Relaxed structures from a DFT study of randomly placed interstitial C atoms in CuAl2 (I4/mcm); 2.9 per 100 lattice sites

They can include metastable forms, forms that only their symmetry keeps from distorting, and reference structures, such as a clean host or a free molecule. Many lattices were held, and may come from another functional. Learned potentials proposed many of the starting structures, and made any amorphous part.

A periodic cell (140 Al, 6 C and 70 Cu atoms), relaxed in PBEsol with the lattice free:
216
Lattice="-12.0788 -6.0374 4.8511 -6.034 12.0823 -4.8284 -2.998 -9.0505 -12.0668" pbc="T T T"
Cu -9.018 3.002 -15.679
Al -9.988 0.982 -14.459
Al -8.118 -0.933 -14.405
Cu -9.058 -3.009 -13.262
Cu -12.052 0.018 -13.256
Cu -9.014 3.026 -13.26
Al -13.941 -4.919 -12.195
Al -8.118 -5.067 -12.098
Al -11.078 -3.978 -12.063
Al -5.12 -3.943 -12.076
Al -7.007 -2.03 -12.061
Al -10.016 -0.947 -12.052
Al -17.138 -3.957 -12.043
Al -19.05 -2.081 -12.045
Al -12.987 -2.076 -11.988
Al -16.029 -0.957 -12.03
Al -14.121 0.961 -12.04
Al -8.087 0.972 -12.045
Al -11.088 2.068 -12.049
Al -4.107 -7.138 -11.934
Cu -9.021 -8.984 -10.862
Cu -11.977 -6.018 -10.851
Cu -6.021 -6.023 -10.852
C -15.038 -5.798 -10.852
Cu -9.04 3.038 -10.857
Cu -18.135 -6.034 -10.81
Cu -15.059 -2.992 -10.822
Cu -9.058 -2.99 -10.845
Cu -12.067 0.017 -10.838
Cu -6.035 0.018 -10.834
Al -10.015 -11.053 -9.677
Al -12.982 -9.971 -9.676
Al -11.083 -8.081 -9.664
Al -3.936 -5.11 -9.665
Al -7.08 -4.074 -9.749
Al -5.017 -1.981 -9.697
Al -8.114 -0.903 -9.673
Al -10.011 0.988 -9.658
Al -11.106 3.989 -9.666
Al -8.084 5.082 -9.659
Al -6.949 -9.986 -9.613
Al -17.171 -8.112 -9.59
Al -5.054 -8.122 -9.575
Al -14.041 -7.023 -9.645
Al -8.064 -6.983 -9.622
Al -9.974 -5.054 -9.615
Al -19.052 -3.977 -9.623
Al -12.967 -3.94 -9.574
Al -17.116 -2.062 -9.621
Al -11.081 -2.012 -9.633
Al -20.143 -0.965 -9.631
Al -14.09 -0.956 -9.61
Al -16.005 0.932 -9.614
Al -12.998 2.066 -9.619
Al -6.998 2.085 -9.635
Al -16.147 -4.967 -9.477
Cu -11.995 -12.061 -8.456
Cu -6.036 6.05 -8.463
C -15.087 -12.306 -8.431
Cu -9.029 -9.056 -8.442
Cu -15.075 -8.99 -8.431
Cu -6.004 -6.074 -8.437
Cu -18.105 -6.023 -8.395
Cu -12.048 -6.021 -8.426
Cu -15.06 -2.999 -8.399
Cu -9.065 -2.99 -8.424
C -6.175 -2.949 -8.421
Cu -18.081 0.019 -8.437
Cu -12.039 0.018 -8.422
Cu -6.02 0.074 -8.423
Cu -15.066 3.022 -8.422
Cu -9.047 3.029 -8.449
Al -11.007 -10.108 -7.299
Al -13.102 -8 -7.254
Al -9.988 -6.978 -7.26
Al -8.088 7.012 -7.262
Al -14.086 -11.086 -7.23
Al -6.973 -8.094 -7.224
Al -16.033 -6.954 -7.206
Al -3.968 -7.003 -7.241
Al -14.117 -5.055 -7.191
Al -8.103 -5.088 -7.208
Al -2.057 -5.088 -7.24
Al -11.104 -3.955 -7.216
Al -5.018 -4.025 -7.216
Al -19.067 -2.029 -7.233
Al -13.018 -2.039 -7.213
Al -16.043 -0.949 -7.213
Al -10.003 -0.947 -7.219
Al -3.931 -0.921 -7.218
Al -14.114 0.969 -7.221
Al -8.086 0.968 -7.247
Al -17.123 2.067 -7.205
Al -11.1 2.076 -7.236
Al -5.065 2.09 -7.216
Al -13.023 3.994 -7.232
Al -6.989 3.983 -7.237
Al -9.992 5.085 -7.244
Al -17.165 -3.94 -7.146
Al -7.115 -1.911 -7.075
Cu -12.068 -12.145 -6.027
Cu -15.155 -9.08 -6.019
Cu -8.99 -9.065 -6.014
C -11.979 -9.013 -5.999
Cu -12.072 -5.965 -6.002
Cu -6.038 -6.018 -6.033
Cu -15.079 -3.002 -5.998
Cu -9.065 -3.02 -6.006
Cu -3.027 -3.016 -6.049
Cu -18.112 0.014 -6.027
Cu -12.066 0.011 -6.019
Cu -6.017 0.022 -6.011
Cu -15.073 3.025 -6.013
Cu -9.037 3.009 -6.041
Cu -12.058 6.043 -6.046
Cu -6.076 6.039 -6.036
Cu -9.035 9.059 -6.048
Al -17.161 -2.049 -4.853
Al -9.982 6.985 -4.881
Al -13.075 -10.091 -4.764
Al -14.15 -6.967 -4.775
Al -8.079 -7.007 -4.833
Al -16.054 -5.052 -4.787
Al -10.011 -5.078 -4.815
Al -3.966 -5.091 -4.812
Al -13.028 -3.951 -4.785
Al -6.995 -3.968 -4.802
Al -5.075 -2.056 -4.815
Al -11.108 -2.039 -4.808
Al -2.048 -0.972 -4.844
Al -14.134 -0.94 -4.825
Al -16.061 0.971 -4.828
Al -10.021 0.97 -4.82
Al -3.978 0.96 -4.815
Al -19.082 2.059 -4.825
Al -13.018 2.079 -4.833
Al -7.007 2.054 -4.813
Al -5.11 3.945 -4.792
Al -17.149 3.971 -4.817
Al -11.091 3.981 -4.841
Al -14.118 5.07 -4.797
Al -8.094 5.059 -4.833
Al -6.978 8.098 -4.841
Al -10.974 -7.963 -4.705
Al -8.126 -0.921 -4.734
Cu -15.033 -9.049 -3.607
Cu -12.066 -6.04 -3.593
Cu -6.028 -6.048 -3.628
Cu -15.082 -2.999 -3.597
Cu -9.064 -3.018 -3.608
Cu -3.019 -3.026 -3.641
Cu -12.082 0.005 -3.605
Cu -6.042 0.002 -3.609
Cu -15.1 3.023 -3.598
Cu -9.06 3.016 -3.626
Cu -3.017 3.026 -3.623
Cu -12.078 5.993 -3.625
Cu -6.056 6.031 -3.612
Cu -8.998 9.063 -3.619
Al -8.088 -5.086 -2.471
Al -16.172 -1.074 -2.473
Al -3.971 -0.966 -2.47
Al -2.083 0.939 -2.472
Al -14.065 1.04 -2.465
Al -9.98 5.107 -2.494
Al -13.012 -8.098 -2.376
Al -14.099 -5.073 -2.405
Al -11.092 -3.999 -2.395
Al -5.062 -3.984 -2.44
Al -12.995 -2.085 -2.414
Al -6.986 -2.067 -2.427
Al -0.977 -2.07 -2.442
Al -10.009 -0.951 -2.4
Al -8.084 0.973 -2.401
Al -17.176 2.093 -2.428
Al -11.102 2.064 -2.41
Al -5.094 2.052 -2.423
Al -13.035 3.968 -2.4
Al -7.01 3.985 -2.419
Al -16.089 5.069 -2.393
Al -3.993 5.082 -2.393
Al -14.178 6.969 -2.375
Al -8.087 7.014 -2.404
Al -9.99 -6.994 -2.339
Al -10.985 7.968 -2.281
Cu -12.061 -6.045 -1.19
Cu -15.077 -3.069 -1.186
Cu -9.04 -3.014 -1.212
C -15.199 0.044 -1.194
Cu -12.025 0.026 -1.187
Cu -6.028 -0.008 -1.207
Cu -9.044 3.016 -1.213
Cu -3.091 3.013 -1.206
Cu -15.081 3.072 -1.171
Cu -12.101 6.044 -1.198
Al -7.082 -4.071 -0.083
Al -4.964 -1.953 -0.089
Al -9.987 -5.108 -0.035
Al -13.031 -3.993 0
Al -11.129 -2.073 -0.024
Al -14.076 -1.021 0.045
Al -2.063 -0.963 0.011
Al -8.103 -0.935 -0.018
Al -9.975 0.954 -0.005
Al -3.984 0.968 0.007
Al -13.06 2.043 0.02
Al -6.995 2.054 -0.015
Al -17.154 3.975 0.013
Al -16.163 1.064 0.164
Cu -12.092 -6.061 1.207
C -5.91 -3.121 1.174
Cu -9.094 -3.002 1.193
Cu -12.084 -0.048 1.225
Al -10.994 -4.116 2.287
Al -13.098 -2.022 2.449
Cu -12.106 -6.093 3.633

A periodic cell (140 Al, 6 C and 70 Cu atoms), relaxed in PBEsol with the lattice free:
216
Lattice="-2.9924 -3.0101 -12.1314 -2.9819 -15.0661 2.4277 -15.0631 3.0465 2.4425" pbc="T T T"
Cu -6.006 -5.999 -10.909
Cu -9.02 -3.034 -10.907
Cu -2.992 -3.026 -10.919
Al -11.184 -8.216 -9.813
Al -6.888 -16.049 -9.698
Al -6.944 -9.992 -9.698
Al -5.042 -8.054 -9.7
Al -8.068 -6.969 -9.705
Al -9.994 -5.071 -9.681
Al -3.953 -5.064 -9.686
Al -13.021 -3.989 -9.665
Al -6.972 -3.962 -9.717
Al -5.03 -2.057 -9.704
Al -14.096 -0.94 -9.679
Al -7.971 -13.044 -9.65
Al -9.859 -11.159 -9.627
Al -11.124 -2.08 -9.639
C -12.004 -15.201 -8.46
Cu -8.882 -15.083 -8.461
Cu -11.975 -12.051 -8.466
Cu -5.951 -12.04 -8.481
Cu -9.065 -9.038 -8.514
Cu -12.042 -6.094 -8.497
Cu -6.022 -6.024 -8.505
Cu -15.057 -2.975 -8.472
Cu -9.03 -3.02 -8.483
Cu -2.996 -3 -8.509
Cu -15.064 -8.983 -8.417
Cu -18.052 -5.955 -8.437
Al -5.076 -3.941 -7.361
Al -6.9 -14.093 -7.257
Al -15.984 -12.975 -7.255
Al -8.006 -11.063 -7.289
Al -11.077 -10.003 -7.268
Al -5.033 -9.995 -7.273
Al -6.98 -8.086 -7.31
Al -9.99 -6.998 -7.316
Al -3.966 -6.978 -7.298
Al -8.061 -5.051 -7.287
Al -14.092 -5.044 -7.317
Al -11.089 -3.976 -7.299
Al -12.996 -2.022 -7.279
Al -16.006 -0.924 -7.266
Al -9.967 -0.946 -7.292
Al -10.882 -16.155 -7.167
Al -18.972 -14.09 -7.206
Al -13.011 -14.053 -7.192
Al -9.895 -12.978 -7.205
Al -20.071 -11.048 -7.24
Al -17.103 -9.94 -7.172
Al -13 -8.088 -7.242
Al -19.005 -8.012 -7.247
Al -16.018 -6.952 -7.213
Al -17.09 -3.934 -7.23
Al -6.966 -2.058 -7.199
Al -14.076 -11.081 -7.149
Cu -15.017 -15.043 -6.057
Cu -5.981 -12.051 -6.07
Cu -9.026 -9.052 -6.105
Cu -12.04 -6.012 -6.083
Cu -6.018 -6.037 -6.095
Cu -15.04 -2.97 -6.057
Cu -9.032 -3.012 -6.058
Cu -2.993 -3 -6.086
Cu -12.035 0.024 -6.054
Cu -8.979 -15.051 -6.032
Cu -11.998 -12.064 -6.032
Cu -18.021 -12.022 -6.035
Cu -15.041 -8.999 -6.006
Cu -18.059 -5.983 -6.029
Al -4.108 -4.928 -4.981
Al -5.034 -14.123 -4.902
Al -9.973 -11.083 -4.856
Al -3.933 -11.113 -4.872
Al -6.995 -10.032 -4.889
Al -11.066 -8.085 -4.905
Al -5.111 -8.116 -4.909
Al -8.067 -7.024 -4.912
Al -9.944 -5.092 -4.914
Al -13.073 -4.024 -4.933
Al -6.963 -3.963 -4.872
Al -17.127 -2.004 -4.868
Al -10.965 -1.923 -4.917
Al -14.124 -0.875 -4.892
Al -16.031 1.027 -4.857
Al -6.944 -16.029 -4.841
Al -17.066 -14.076 -4.832
Al -11.039 -14.098 -4.802
Al -20.069 -12.99 -4.848
Al -14.06 -12.993 -4.802
Al -8.03 -13.005 -4.839
Al -15.975 -11.064 -4.821
Al -18.994 -9.973 -4.818
Al -12.98 -9.99 -4.821
Al -17.086 -8.033 -4.795
Al -14.085 -6.974 -4.833
Al -16.003 -5.035 -4.846
Al -5.05 -2.043 -4.843
Al -8.062 -0.94 -4.848
Cu -5.98 -12.045 -3.653
Cu -9.025 -9.045 -3.69
Cu -12.043 -6.061 -3.671
Cu -6.098 -6.003 -3.666
Cu -8.989 -15.052 -3.618
Cu -18.028 -12.017 -3.629
Cu -12.003 -12.024 -3.61
Cu -3.043 -9.072 -3.641
Cu -15.021 -9.017 -3.604
Cu -18.067 -5.974 -3.616
C -3.055 -5.881 -3.636
Cu -15.114 -2.969 -3.633
C -12.04 -2.956 -3.643
Cu -8.957 -2.99 -3.634
Cu -3.009 -2.976 -3.645
Cu -12 0.083 -3.636
Al -9.959 -6.968 -2.562
Al -4.017 -13.119 -2.494
Al -8.034 -11.089 -2.453
Al -5.1 -9.952 -2.469
Al -6.991 -8.057 -2.504
Al -15.966 -0.861 -2.484
Al -5.027 -16.022 -2.438
Al -12.948 -14.059 -2.411
Al -6.945 -14.114 -2.424
Al -15.991 -12.981 -2.43
Al -9.962 -13.009 -2.412
Al -14.044 -11.049 -2.381
Al -17.068 -9.969 -2.413
Al -11.041 -9.958 -2.431
Al -12.976 -8.056 -2.406
Al -16.022 -6.968 -2.431
Al -4.073 -7.03 -2.393
Al -14.135 -5.054 -2.38
Al -8.083 -5.042 -2.426
Al -10.97 -4.061 -2.421
Al -17.076 -3.985 -2.437
Al -5.108 -3.921 -2.376
Al -0.959 -2.086 -2.428
Al -6.989 -2 -2.381
Al -4.011 -0.999 -2.401
Al -14.036 1.012 -2.444
Al -1.917 -4.955 -2.333
Al -13.075 -1.913 -2.347
Al -9.925 -0.882 -2.349
Cu -8.969 -9.062 -1.253
Cu -8.993 -15.074 -1.206
Cu -6.016 -12.086 -1.227
Cu -18.019 -12.013 -1.211
Cu -11.998 -11.963 -1.192
Cu -14.994 -9.036 -1.178
Cu -2.99 -8.945 -1.212
Cu -12.061 -5.964 -1.237
Cu -6.018 -5.993 -1.217
Cu -15.003 -2.968 -1.2
Cu -9.04 -2.995 -1.197
Cu -3.01 -3.026 -1.204
Cu -12.025 0.034 -1.2
Cu -6.018 0.018 -1.198
Al -11.03 -14.051 -0.051
Al -6.856 -10.009 -0.083
Al -17.012 -7.944 -0.08
Al -10.666 -7.685 -0.084
Al -14.161 -6.921 -0.065
Al -5.061 -14.184 0.03
Al -8.016 -13.054 0
Al -14.013 -12.99 0.016
Al -15.938 -11.125 -0.023
Al -9.898 -11.129 -0.047
Al -4.007 -11.002 0.045
Al -7.858 -7.128 -0.032
Al -2.031 -6.949 0.04
Al -16.009 -5.022 0.036
Al -3.956 -5.04 0.016
Al -10.125 -4.898 0.036
Al -12.998 -3.896 0.016
Al -6.966 -3.936 0.028
Al -11.066 -1.998 0.032
Al -5.042 -2.033 -0.007
Al -2.019 -1 -0.012
Al -8.082 -0.936 0.032
Al -10 0.998 0.026
Al -12.838 -9.796 0.094
Al -5.013 -8.041 0.051
Al -0.943 -3.947 0.065
Al -14.087 -0.916 0.051
C -9.335 -6.406 1.097
Cu -18.05 -12.108 1.219
Cu -5.955 -12.086 1.219
Cu -12.019 -11.99 1.218
Cu -8.829 -9.199 1.215
C -17.98 -9.041 1.234
Cu -15.067 -9.017 1.226
Cu -2.972 -9.033 1.225
Cu -5.966 -5.994 1.226
Cu -12.216 -5.904 1.243
Cu -9.023 -2.974 1.238
Cu -12.033 0.032 1.235
C -11.756 -8.536 1.321
Cu -15.052 -2.983 1.253
Al -10.116 -13.12 2.347
Al -6.889 -14.165 2.405
Al -15.999 -13.016 2.423
Al -14.132 -11.075 2.388
Al -7.92 -11.117 2.412
Al -10.996 -10.036 2.44
Al -14.078 0.999 2.437
Al -13.199 -7.895 2.532
Al -10.344 -7.302 2.526
Al -15.987 -6.903 2.468
Al -14.136 -4.983 2.521
Al -11.158 -3.903 2.485
Al -13.04 -1.983 2.453
Al -17.002 -10.114 2.552
Cu -12.107 -11.989 3.645
Cu -18.036 -12.062 3.657
Cu -15.054 -9.014 3.671

A periodic cell (140 Al, 6 C and 70 Cu atoms), relaxed in PBEsol with the lattice free:
216
Lattice="12.0848 -6.0309 0.0057 -3.0029 -9.0214 12.1101 -3.0152 -9.0229 -12.1144" pbc="T T T"
Cu -3.002 -9.017 -10.934
Al 7.01 -14.097 -9.796
Al -0.887 -9.945 -9.812
Al 4.014 -12.976 -9.705
Al 2.09 -11.074 -9.737
Cu 3.073 -15.054 -8.488
Cu 0.077 -12.06 -8.521
Cu 6.055 -12.029 -8.498
Cu -2.971 -9.057 -8.541
Cu 3.029 -9.038 -8.489
Al 8.019 -13.23 -7.47
Al -1.855 -11.006 -7.534
Al 2.016 -13.107 -7.397
Al 7.002 -16.031 -7.326
Al -0.892 -14.139 -7.283
Al 5.145 -14.105 -7.327
Al 4.118 -10.998 -7.308
Al 0.974 -9.963 -7.317
Al 6.977 -9.922 -7.323
Al -0.931 -8.112 -7.326
Cu 3.064 -15.079 -6.052
Cu 0.042 -12.056 -6.076
C 3.017 -12.074 -6.058
C 8.737 -12.112 -6.06
Cu 6.213 -12.048 -6.066
Cu -2.976 -9.233 -6.085
Cu 3.053 -8.977 -6.062
Cu 0.013 -6.037 -6.08
Cu 5.984 -18.082 -6.028
C -2.901 -11.699 -6.05
Al 7.043 -20.09 -4.88
Al 1.018 -8.036 -4.862
Al -2.035 -7.069 -4.899
Al -0.916 -3.917 -4.897
Al 2.028 -17.07 -4.826
Al -0.963 -16.037 -4.844
Al 5.06 -16.025 -4.828
Al 7.02 -14.165 -4.846
Al 0.936 -14.142 -4.795
Al 4.153 -13.092 -4.793
Al -2.003 -13.016 -4.809
Al 2.005 -10.992 -4.759
Al -0.876 -9.966 -4.81
Al 5.154 -9.951 -4.802
Al 7.033 -8.03 -4.841
Al 3.993 -6.945 -4.838
Al 7.958 -17.041 -4.664
Al 8.024 -10.88 -4.722
Cu -0.035 -6.012 -3.662
Cu 6.019 -18.044 -3.603
Cu -2.96 -15.006 -3.63
Cu 3.03 -15.029 -3.619
Cu 0.02 -12.05 -3.639
Cu 6.072 -12.033 -3.614
Cu -3.002 -9.016 -3.63
Cu 3.054 -9.025 -3.64
Cu 9.095 -8.998 -3.614
Al 10.129 -10.959 -2.477
Al -0.933 -8.084 -2.472
Al 5.069 -8.045 -2.45
Al 2.054 -6.973 -2.456
Al 8.074 -6.969 -2.453
Al 2.067 -19.002 -2.432
Al -2.032 -17.069 -2.428
Al 3.978 -17.092 -2.418
Al 0.978 -16.004 -2.415
Al -0.924 -14.076 -2.38
Al 5.074 -14.079 -2.357
Al 8 -13.108 -2.44
Al 2.063 -12.988 -2.389
Al -3.927 -12.933 -2.373
Al -2.002 -11.053 -2.415
Al 3.979 -11.081 -2.436
Al 0.994 -9.99 -2.39
Al 6.964 -9.939 -2.374
Al 11.132 -8.085 -2.388
Al 3.975 -5.052 -2.442
Al 0.968 -3.967 -2.44
Al 5 -20.033 -2.334
Al -4.947 -16.083 -2.331
Al 6.985 -15.976 -2.321
Cu 3.03 -21.059 -1.219
Cu 6.057 -18.067 -1.196
Cu 0.02 -18.038 -1.217
Cu -3.002 -15.018 -1.208
Cu 3.026 -15.045 -1.198
C 9.246 -12.188 -1.211
Cu 0.015 -12.018 -1.196
Cu 6.012 -12.034 -1.18
Cu -3.009 -9.077 -1.185
Cu 3.019 -9.002 -1.208
Cu 9.056 -8.993 -1.188
Cu 0.035 -6.009 -1.218
Cu 6.02 -6.026 -1.213
Cu 3.015 -2.994 -1.241
Al 7.087 -7.987 -0.06
Al 5.104 -22.007 -0.004
Al 0.992 -20.09 -0.013
Al 7.029 -20.104 0.025
Al -2.021 -19.002 -0.034
Al 3.986 -18.996 0.037
Al -3.935 -17.088 0.025
Al 2.075 -17.093 -0.006
Al 8.098 -17.128 0.034
Al -0.945 -15.98 -0.005
Al 5.056 -16.046 0.021
Al 0.978 -14.075 0.012
Al -2.03 -12.99 0.009
Al 3.979 -12.999 0.036
Al 2.061 -11.083 0.017
Al 8.11 -11.092 0.014
Al 4.966 -10.091 -0.043
Al -0.949 -9.993 0.023
Al 0.952 -8.052 -0.008
Al 10.038 -6.979 0.021
Al 3.926 -6.92 -0.048
Al 8.089 -5.053 -0.007
Al 2.045 -5.015 -0.025
Al -0.89 -3.922 0.04
Al 5.076 -3.946 -0.037
Al 0.998 -2.023 -0.029
Al 6.973 -14.169 0.062
Al -1.896 -7.133 0.176
Cu 3.038 -21.056 1.194
Cu 6.048 -18.066 1.232
Cu 0.022 -18.031 1.196
Cu 3.028 -15.054 1.22
Cu 9.065 -15.077 1.243
Cu -2.999 -15.031 1.216
Cu 6.075 -12.106 1.223
Cu 0.009 -12.039 1.225
Cu 9.134 -9.063 1.217
Cu 2.953 -9.026 1.219
C 5.99 -8.992 1.23
Cu 0.024 -6.005 1.231
Cu 6.059 -5.964 1.203
Cu 3.045 -3.002 1.177
Al 3.984 -5.085 2.342
Al 5.092 -20.108 2.403
Al 2.08 -19 2.38
Al -2.007 -17.052 2.427
Al 3.995 -17.089 2.44
Al -5.066 -15.99 2.383
Al 0.968 -15.987 2.424
Al 7.016 -16.03 2.444
Al -0.964 -14.083 2.437
Al 5.07 -14.107 2.44
Al -3.983 -12.987 2.42
Al 2.041 -13.014 2.432
Al -2.047 -11.087 2.435
Al 0.952 -10.008 2.443
Al 11.154 -8.087 2.398
Al 2.054 -6.978 2.444
Al 1.011 -3.973 2.405
Al 8.128 -13.008 2.457
Al 3.945 -11.142 2.465
Al 10.057 -11.093 2.462
Al 7.081 -10.052 2.498
Al -0.923 -8.085 2.539
Al 4.96 -7.951 2.525
Al 8.15 -6.973 2.465
Cu -3.053 -15.03 3.631
Cu 3.019 -15.04 3.633
Cu -0.008 -12.044 3.64
Cu 6.041 -12.035 3.632
Cu 3.02 -9.051 3.638
Cu -3.012 -9.041 3.646
Cu 9.092 -9.047 3.647
Cu 6.054 -18.069 3.65
Cu 0.029 -5.983 3.666
Al 2.065 -17.061 4.832
Al -0.948 -15.983 4.814
Al 5.078 -15.982 4.826
Al 0.973 -14.09 4.834
Al 6.997 -14.109 4.782
Al -2.044 -13 4.844
Al 3.997 -12.999 4.847
Al 2.065 -11.097 4.845
Al -0.943 -9.992 4.85
Al -2.048 -6.974 4.846
Al 6.995 -20.088 4.854
Al 8.126 -17.105 4.854
Al 8.103 -11.101 4.865
Al 5.071 -9.999 4.853
Al 0.985 -8.072 4.859
Al 7.009 -8.096 4.851
Al 4.01 -6.991 4.905
Al -0.955 -3.941 4.858
Cu 0.016 -12.052 6.049
Cu 6.075 -17.952 6.058
Cu 3.039 -15.042 6.052
Cu 6.038 -12.036 6.057
Cu -2.994 -9.026 6.057
Cu 3.027 -9.039 6.057
Cu 0.006 -6.036 6.074
Al 7.972 -13.125 7.147
Al -0.893 -8.12 7.232
Al 7.034 -15.972 7.29
Al -0.958 -14.081 7.265
Al 5.078 -14.07 7.27
Al 2.073 -12.989 7.252
Al -2.008 -11.071 7.26
Al 3.975 -11.071 7.261
Al 1.004 -10.015 7.255
Al 6.927 -9.949 7.252
Cu 3.043 -15.013 8.473
C 8.997 -12.158 8.503
Cu 0.022 -12.029 8.465
Cu 5.991 -12.032 8.482
Cu -2.994 -9.055 8.481
Cu 3.019 -9.035 8.487
Al 3.978 -12.99 9.705
Al 2.073 -11.076 9.685
Al -0.932 -9.967 9.667
Al 6.98 -14.121 9.753
Cu 9.077 -15.049 10.897
